Relaxed structures: F-43m GaSb(110) on Pnma BaCu2Se2(001)

3 cells of GaSb(110) on 2 of BaCu2Se2(001), with [1-10] along [010]; the film is strained by +3.8% and −3.4% in the plane and −0.7% along its normal. The learned potential PET-MAD placed the film on the substrate, for up to three pairs of terminations. DFT then relaxed up to 6 Å on each side of the interface, with the rest of the substrate held and the rest of the film rigid, and the same atoms of each slab alone.

The interface (20 Ba, 40 Cu, 33 Ga, 33 Sb and 40 Se atoms), relaxed in r2SCAN+rVV10:
166
Lattice="4.1754 0 0 0 19.0213 0 0 0 64" pbc="T T F"
Se 3.129 9.407 7.483
Se 3.129 18.917 7.483
Ba 1.041 2.257 7.709
Ba 1.041 11.768 7.709
Ba 1.041 7.338 8.979
Ba 1.041 16.849 8.979
Se 3.132 4.642 9.065
Se 3.132 14.152 9.065
Cu 3.133 0.481 9.817
Cu 3.133 9.992 9.817
Cu 1.044 4.056 10.473
Cu 1.044 13.567 10.473
Se 1.045 1.542 10.634
Se 1.045 11.053 10.634
Cu 3.132 5.466 11.419
Se 3.132 7.985 11.374
Cu 3.132 14.977 11.419
Se 3.132 17.495 11.374
Cu 1.047 8.923 12.213
Cu 1.047 18.434 12.213
Se 1.044 4.961 12.794
Se 1.044 14.472 12.794
Ba 3.131 2.296 12.879
Ba 3.131 11.807 12.879
Ba 3.131 7.051 14.442
Ba 3.131 16.562 14.442
Se 1.044 0.206 14.526
Se 1.044 9.717 14.526
Cu 1.044 4.232 15.151
Cu 1.044 13.743 15.151
Cu 3.131 0.739 15.882
Se 3.131 3.241 15.928
Cu 3.131 10.25 15.882
Se 3.131 12.752 15.928
Se 1.044 6.269 16.768
Cu 1.044 8.771 16.814
Se 1.044 15.78 16.768
Cu 1.044 18.282 16.814
Cu 3.131 5.279 17.545
Cu 3.131 14.789 17.545
Se 3.131 9.305 18.17
Se 3.131 18.815 18.17
Ba 1.044 2.459 18.254
Ba 1.044 11.97 18.254
Ba 1.044 7.215 19.817
Ba 1.044 16.725 19.817
Se 3.131 4.549 19.902
Se 3.131 14.06 19.902
Cu 3.131 0.523 20.527
Cu 3.131 10.034 20.527
Se 1.044 1.514 21.303
Cu 1.044 4.016 21.258
Se 1.044 11.025 21.303
Cu 1.044 13.527 21.258
Se 3.131 7.997 22.144
Se 3.131 17.507 22.144
Cu 3.131 5.495 22.19
Cu 3.131 15.005 22.19
Cu 1.044 8.987 22.921
Cu 1.044 18.498 22.921
Se 1.044 4.961 23.546
Se 1.044 14.472 23.546
Ba 3.131 2.296 23.63
Ba 3.131 11.807 23.63
Ba 3.131 7.051 25.193
Ba 3.131 16.562 25.193
Se 1.044 0.206 25.278
Se 1.044 9.717 25.278
Cu 1.044 4.232 25.902
Cu 1.044 13.743 25.902
Cu 3.131 0.739 26.634
Cu 3.131 10.25 26.634
Se 3.131 3.241 26.679
Se 3.131 12.752 26.679
Se 1.044 6.269 27.52
Se 1.044 15.78 27.52
Cu 1.044 8.771 27.566
Cu 1.044 18.282 27.566
Cu 3.131 5.279 28.297
Cu 3.131 14.789 28.297
Se 3.15 18.779 28.834
Ba 1.025 2.542 28.962
Se 3.083 9.31 28.983
Ba 1.046 12 28.979
Ba 1.23 16.736 30.495
Se 3.281 14.062 30.6
Se 3.027 4.625 30.756
Ba 0.912 7.204 30.759
Cu 2.984 0.666 31.061
Cu 2.973 10.315 31.216
Se 0.893 1.407 31.847
Se 0.873 11.086 32.108
Cu 1.36 13.492 32.124
Cu 0.828 3.869 32.158
Cu 3.324 14.898 32.831
Se 3.737 17.189 33.114
Cu 1.783 18.581 33.102
Se 2.859 8.325 33.258
Cu 2.893 3.387 33.514
Cu 0.76 9.495 33.966
Ga 0.758 4.712 34.441
Ga 0.484 11.813 34.716
Sb 2.558 13.407 34.7
Sb 2.698 1.202 34.937
Sb 2.845 6.364 35.025
Ga 0.504 18.55 35.206
Sb 0.614 9.889 36.732
Ga 2.712 8.264 36.922
Ga 2.662 14.902 36.919
Sb 0.576 16.526 36.937
Sb 0.493 3.825 37.051
Ga 2.555 2.265 37.291
Ga 0.588 11.602 38.995
Sb 2.671 13.257 39.037
Ga 0.564 17.971 39.144
Sb 2.648 0.531 39.218
Ga 0.547 5.358 39.165
Sb 2.639 6.931 39.186
Ga 2.652 2.143 41.27
Sb 0.564 3.75 41.27
Ga 2.652 8.483 41.27
Sb 0.564 10.091 41.27
Ga 2.652 14.824 41.27
Sb 0.564 16.431 41.27
Sb 2.651 0.58 43.415
Ga 0.565 5.313 43.415
Sb 2.651 6.921 43.415
Ga 0.565 11.654 43.415
Sb 2.651 13.261 43.415
Ga 0.565 17.994 43.415
Ga 2.652 2.143 45.559
Sb 0.564 3.75 45.559
Ga 2.652 8.483 45.559
Sb 0.564 10.091 45.559
Ga 2.652 14.824 45.559
Sb 0.564 16.431 45.559
Sb 2.651 0.58 47.704
Ga 0.565 5.313 47.704
Sb 2.651 6.921 47.704
Ga 0.565 11.654 47.704
Sb 2.651 13.261 47.704
Ga 0.565 17.994 47.704
Ga 2.652 2.143 49.849
Sb 0.564 3.75 49.849
Ga 2.652 8.483 49.849
Sb 0.564 10.091 49.849
Ga 2.652 14.824 49.849
Sb 0.564 16.431 49.849
Sb 2.654 0.603 52.009
Ga 0.567 5.327 51.979
Sb 2.654 6.944 52.009
Ga 0.567 11.667 51.979
Sb 2.654 13.284 52.009
Ga 0.567 18.008 51.979
Sb 0.564 3.73 54.104
Sb 0.564 10.07 54.104
Sb 0.564 16.411 54.104
Ga 2.655 2.109 54.23
Ga 2.655 8.45 54.23
Ga 2.655 14.79 54.23
Ga 0.561 5.771 55.738
Ga 0.561 12.111 55.738
Ga 0.561 18.452 55.738
Sb 2.648 0.765 56.537
Sb 2.648 7.106 56.537
Sb 2.648 13.446 56.537

The strained slab of F-43m GaSb(110) alone (33 Ga and 33 Sb atoms), relaxed in r2SCAN+rVV10:
66
Lattice="4.1754 0 0 0 19.0213 0 0 0 35.84" pbc="T T F"
Sb 2.641 0.773 6.945
Sb 2.64 7.115 6.945
Sb 2.64 13.454 6.945
Ga 0.552 5.78 7.738
Ga 0.552 12.119 7.739
Ga 0.553 18.46 7.738
Ga 2.643 2.116 9.257
Ga 2.643 8.456 9.258
Ga 2.643 14.796 9.257
Sb 0.555 3.731 9.368
Sb 0.555 10.071 9.369
Sb 0.555 16.412 9.368
Sb 2.64 0.608 11.467
Ga 0.553 5.334 11.502
Sb 2.641 6.948 11.467
Ga 0.553 11.674 11.503
Sb 2.641 13.289 11.467
Ga 0.553 18.015 11.502
Ga 2.641 2.153 13.632
Sb 0.552 3.761 13.632
Ga 2.641 8.494 13.632
Sb 0.552 10.101 13.632
Ga 2.641 14.834 13.632
Sb 0.552 16.442 13.632
Sb 2.64 0.59 15.777
Ga 0.553 5.324 15.777
Sb 2.64 6.931 15.777
Ga 0.553 11.664 15.777
Sb 2.64 13.271 15.777
Ga 0.553 18.004 15.777
Ga 2.641 2.153 17.921
Sb 0.552 3.761 17.921
Ga 2.641 8.494 17.921
Sb 0.552 10.101 17.921
Ga 2.641 14.834 17.921
Sb 0.552 16.442 17.921
Sb 2.64 0.59 20.066
Ga 0.553 5.324 20.066
Sb 2.64 6.931 20.066
Ga 0.553 11.664 20.066
Sb 2.64 13.271 20.066
Ga 0.553 18.004 20.066
Ga 2.641 2.153 22.211
Sb 0.552 3.761 22.211
Ga 2.641 8.494 22.211
Sb 0.552 10.101 22.211
Ga 2.641 14.834 22.211
Sb 0.552 16.442 22.211
Ga 0.555 5.337 24.341
Ga 0.555 11.678 24.341
Ga 0.555 18.018 24.341
Sb 2.642 0.613 24.371
Sb 2.642 6.954 24.371
Sb 2.642 13.294 24.371
Sb 0.553 3.74 26.466
Sb 0.553 10.081 26.466
Sb 0.553 16.421 26.466
Ga 2.644 2.12 26.592
Ga 2.644 8.46 26.592
Ga 2.644 14.801 26.592
Ga 0.549 5.781 28.1
Ga 0.549 12.122 28.1
Ga 0.549 18.462 28.1
Sb 2.636 0.776 28.899
Sb 2.636 7.116 28.899
Sb 2.636 13.456 28.899

The interface (20 Ba, 40 Cu, 33 Ga, 33 Sb and 40 Se atoms), relaxed in r2SCAN+rVV10:
166
Lattice="4.1754 0 0 0 19.0213 0 0 0 64" pbc="T T F"
Se 1.049 6.055 7.202
Se 1.049 15.566 7.202
Cu 1.041 8.428 7.696
Cu 1.041 17.939 7.696
Cu 3.136 5.602 8.169
Cu 3.136 15.113 8.169
Se 3.13 -0.001 8.452
Se 3.13 9.509 8.452
Ba 1.042 2.58 8.703
Ba 1.042 12.091 8.703
Se 3.135 4.534 10.395
Ba 1.044 7.178 10.377
Se 3.135 14.045 10.395
Ba 1.044 16.689 10.377
Cu 3.132 0.508 10.843
Cu 3.132 10.018 10.843
Se 1.044 1.477 11.72
Cu 1.046 3.968 11.73
Se 1.044 10.987 11.72
Cu 1.046 13.478 11.73
Cu 3.131 5.495 12.643
Se 3.131 7.997 12.597
Cu 3.131 15.005 12.643
Se 3.131 17.507 12.597
Cu 1.044 8.987 13.374
Cu 1.044 18.498 13.374
Se 1.044 4.961 13.999
Se 1.044 14.472 13.999
Ba 3.131 2.296 14.084
Ba 3.131 11.807 14.084
Ba 3.131 7.051 15.646
Ba 3.131 16.562 15.646
Se 1.044 0.206 15.731
Se 1.044 9.717 15.731
Cu 1.044 4.232 16.356
Cu 1.044 13.743 16.356
Cu 3.131 0.739 17.087
Se 3.131 3.241 17.133
Cu 3.131 10.25 17.087
Se 3.131 12.752 17.133
Se 1.044 6.269 17.973
Cu 1.044 8.771 18.019
Se 1.044 15.78 17.973
Cu 1.044 18.282 18.019
Cu 3.131 5.279 18.75
Cu 3.131 14.789 18.75
Se 3.131 9.305 19.375
Se 3.131 18.815 19.375
Ba 1.044 2.459 19.459
Ba 1.044 11.97 19.459
Ba 1.044 7.215 21.022
Ba 1.044 16.725 21.022
Se 3.131 4.549 21.107
Se 3.131 14.06 21.107
Cu 3.131 0.523 21.732
Cu 3.131 10.034 21.732
Se 1.044 1.514 22.508
Cu 1.044 4.016 22.463
Se 1.044 11.025 22.508
Cu 1.044 13.527 22.463
Se 3.131 7.997 23.349
Se 3.131 17.507 23.349
Cu 3.131 5.495 23.395
Cu 3.131 15.005 23.395
Cu 1.044 8.987 24.126
Cu 1.044 18.498 24.126
Ba 3.131 2.296 24.835
Se 1.044 4.961 24.75
Ba 3.131 11.807 24.835
Se 1.044 14.472 24.75
Ba 3.131 7.051 26.398
Ba 3.131 16.562 26.398
Se 1.044 0.206 26.483
Se 1.044 9.717 26.483
Cu 1.044 4.232 27.107
Cu 1.044 13.743 27.107
Cu 3.131 0.739 27.839
Cu 3.131 10.25 27.839
Se 3.131 3.241 27.884
Se 3.131 12.752 27.884
Se 1.002 6.272 28.71
Cu 0.987 8.763 28.776
Se 1.124 15.822 28.797
Cu 1.119 18.303 28.782
Cu 3.09 5.317 29.493
Cu 3.216 14.789 29.483
Ba 1.056 2.568 30.147
Se 3.049 9.317 30.083
Se 3.256 18.868 30.151
Ba 1.038 11.877 30.267
Se 2.986 4.637 31.775
Ba 0.793 7.202 31.827
Se 3.364 14.215 31.835
Ba 1.292 16.965 31.903
Cu 3.332 0.893 32.379
Cu 1.27 13.903 32.919
Cu 0.878 4.067 33.047
Se 1.247 1.639 33.215
Se 0.445 10.268 33.367
Cu 2.539 9.229 33.846
Ga 2.528 7.09 34.968
Sb 3.836 17.816 34.999
Sb 0.438 5.453 35.108
Ga 2.041 13.422 35.082
Ga 1.737 0.387 35.327
Sb 4.155 11.814 35.45
Sb 2.128 2.212 37.228
Ga 0.074 3.848 37.205
Sb 2.189 8.495 37.242
Sb 1.989 14.859 37.31
Ga 4.052 16.468 37.263
Ga 0.087 10.05 37.448
Ga 2.116 0.659 39.401
Sb 0.005 5.355 39.402
Ga 2.098 6.962 39.428
Ga 2.091 13.319 39.443
Sb 0.019 18.056 39.4
Sb 0.016 11.73 39.468
Sb 2.101 2.205 41.57
Ga 0.014 3.812 41.57
Sb 2.101 8.545 41.57
Ga 0.014 10.153 41.57
Sb 2.101 14.886 41.57
Ga 0.014 16.493 41.57
Ga 2.102 0.642 43.715
Sb 0.013 5.375 43.715
Ga 2.102 6.982 43.715
Sb 0.013 11.716 43.715
Ga 2.102 13.323 43.715
Sb 0.013 18.056 43.715
Sb 2.101 2.205 45.86
Ga 0.014 3.812 45.86
Sb 2.101 8.545 45.86
Ga 0.014 10.153 45.86
Sb 2.101 14.886 45.86
Ga 0.014 16.493 45.86
Ga 2.102 0.642 48.004
Sb 0.013 5.375 48.004
Ga 2.102 6.982 48.004
Sb 0.013 11.716 48.004
Ga 2.102 13.323 48.004
Sb 0.013 18.056 48.004
Sb 2.101 2.205 50.149
Ga 0.014 3.812 50.149
Sb 2.101 8.545 50.149
Ga 0.014 10.153 50.149
Sb 2.101 14.886 50.149
Ga 0.014 16.493 50.149
Ga 2.104 0.628 52.279
Sb 0.015 5.352 52.309
Ga 2.104 6.969 52.279
Sb 0.015 11.693 52.309
Ga 2.104 13.309 52.279
Sb 0.015 18.033 52.309
Sb 2.101 2.225 54.405
Sb 2.101 8.566 54.405
Sb 2.101 14.906 54.405
Ga 0.017 3.846 54.53
Ga 0.017 10.186 54.53
Ga 0.017 16.527 54.53
Ga 2.098 0.184 56.038
Ga 2.098 6.525 56.038
Ga 2.098 12.865 56.038
Sb 0.01 5.19 56.838
Sb 0.01 11.53 56.838
Sb 0.01 17.871 56.838

The interface (20 Ba, 40 Cu, 33 Ga, 33 Sb and 40 Se atoms), relaxed in r2SCAN+rVV10:
166
Lattice="4.1754 0 0 0 19.0213 0 0 0 64" pbc="T T F"
Se 3.151 3.125 6.815
Se 3.151 12.636 6.815
Cu 1.068 4.254 7.001
Cu 1.068 13.764 7.001
Cu 3.134 1.033 7.64
Cu 3.134 10.544 7.64
Se 1.038 6.386 8
Se 1.038 15.896 8
Cu 1.047 8.759 8.431
Cu 1.047 18.27 8.431
Cu 3.126 5.445 8.688
Cu 3.126 14.955 8.688
Se 3.133 9.28 9.521
Se 3.133 18.791 9.521
Ba 1.046 2.587 9.625
Ba 1.046 12.098 9.625
Se 3.132 4.588 11.185
Ba 1.043 7.135 11.173
Se 3.132 14.099 11.185
Ba 1.043 16.646 11.173
Cu 3.131 0.523 11.843
Cu 3.131 10.034 11.843
Se 1.044 1.514 12.62
Cu 1.044 4.016 12.574
Se 1.044 11.025 12.62
Cu 1.044 13.527 12.574
Cu 3.131 5.495 13.506
Se 3.131 7.997 13.46
Cu 3.131 15.005 13.506
Se 3.131 17.507 13.46
Cu 1.044 8.987 14.237
Cu 1.044 18.498 14.237
Ba 3.131 2.296 14.946
Se 1.044 4.961 14.862
Ba 3.131 11.807 14.946
Se 1.044 14.472 14.862
Ba 3.131 7.051 16.509
Ba 3.131 16.562 16.509
Se 1.044 0.206 16.594
Se 1.044 9.717 16.594
Cu 1.044 4.232 17.219
Cu 1.044 13.743 17.219
Cu 3.131 0.739 17.95
Cu 3.131 10.25 17.95
Se 3.131 3.241 17.995
Se 3.131 12.752 17.995
Se 1.044 6.269 18.836
Se 1.044 15.78 18.836
Cu 1.044 8.771 18.882
Cu 1.044 18.282 18.882
Cu 3.131 5.279 19.613
Cu 3.131 14.789 19.613
Se 3.131 9.305 20.238
Se 3.131 18.815 20.238
Ba 1.044 2.459 20.322
Ba 1.044 11.97 20.322
Ba 1.044 7.215 21.885
Ba 1.044 16.725 21.885
Se 3.131 4.549 21.97
Se 3.131 14.06 21.97
Cu 3.131 0.523 22.594
Cu 3.131 10.034 22.594
Cu 1.044 4.016 23.326
Cu 1.044 13.527 23.326
Se 1.044 1.514 23.371
Se 1.044 11.025 23.371
Se 3.131 7.997 24.212
Se 3.131 17.507 24.212
Cu 3.131 5.495 24.258
Cu 3.131 15.005 24.258
Cu 1.044 8.987 24.989
Cu 1.044 18.498 24.989
Se 1.044 4.961 25.613
Se 1.044 14.472 25.613
Ba 3.131 2.296 25.698
Ba 3.131 11.807 25.698
Ba 3.13 7.101 27.214
Ba 3.13 16.585 27.244
Se 1.043 0.195 27.337
Se 1.043 9.774 27.328
Cu 1.043 4.194 27.974
Cu 1.043 13.696 27.989
Cu 3.131 0.675 28.739
Se 3.131 3.173 28.716
Cu 3.13 10.21 28.759
Se 3.13 12.709 28.828
Se 1.042 6.314 29.42
Cu 1.042 8.848 29.617
Se 1.042 15.78 29.556
Cu 1.042 18.325 29.644
Cu 3.129 5.226 30.212
Cu 3.13 14.743 30.278
Se 3.13 9.354 31.045
Se 3.129 18.856 31.039
Ba 1.042 2.55 31.156
Ba 1.042 12 31.294
Ba 1.042 7.015 32.382
Se 3.129 4.61 32.511
Ba 1.04 16.668 32.5
Se 3.128 14.239 32.785
Sb 1.04 11.866 35.174
Ga 3.128 13.453 35.256
Sb 1.043 18.606 35.395
Sb 1.038 5.71 35.543
Ga 3.131 0.915 36.081
Ga 3.125 7.074 36.286
Sb 3.13 15.296 37.372
Ga 1.042 16.922 37.532
Ga 1.04 10.798 37.57
Sb 3.128 9.202 37.734
Sb 3.13 2.786 37.836
Ga 1.042 4.358 37.786
Ga 3.129 13.898 39.703
Sb 1.041 18.476 39.74
Ga 3.129 7.541 39.807
Sb 1.041 12.276 39.775
Ga 3.129 1.061 39.866
Sb 1.042 5.942 39.866
Sb 3.128 2.724 41.942
Ga 1.042 4.331 41.942
Sb 3.128 9.064 41.942
Ga 1.042 10.671 41.942
Sb 3.128 15.405 41.942
Ga 1.042 17.012 41.942
Ga 3.129 1.161 44.087
Sb 1.041 5.894 44.087
Ga 3.129 7.501 44.087
Sb 1.041 12.234 44.087
Ga 3.129 13.842 44.087
Sb 1.041 18.575 44.087
Sb 3.128 2.724 46.231
Ga 1.042 4.331 46.231
Sb 3.128 9.064 46.231
Ga 1.042 10.671 46.231
Sb 3.128 15.405 46.231
Ga 1.042 17.012 46.231
Ga 3.129 1.161 48.376
Sb 1.041 5.894 48.376
Ga 3.129 7.501 48.376
Sb 1.041 12.234 48.376
Ga 3.129 13.842 48.376
Sb 1.041 18.575 48.376
Sb 3.128 2.724 50.521
Ga 1.042 4.331 50.521
Sb 3.128 9.064 50.521
Ga 1.042 10.671 50.521
Sb 3.128 15.405 50.521
Ga 1.042 17.012 50.521
Ga 3.132 1.147 52.65
Sb 1.043 5.871 52.681
Ga 3.132 7.487 52.65
Sb 1.043 12.211 52.681
Ga 3.132 13.828 52.65
Sb 1.043 18.552 52.681
Sb 3.129 2.744 54.776
Sb 3.129 9.085 54.776
Sb 3.129 15.425 54.776
Ga 1.045 4.365 54.902
Ga 1.045 10.705 54.902
Ga 1.045 17.046 54.902
Ga 3.126 0.703 56.41
Ga 3.126 7.044 56.41
Ga 3.126 13.384 56.41
Sb 1.038 5.709 57.209
Sb 1.038 12.049 57.209
Sb 1.038 18.39 57.209
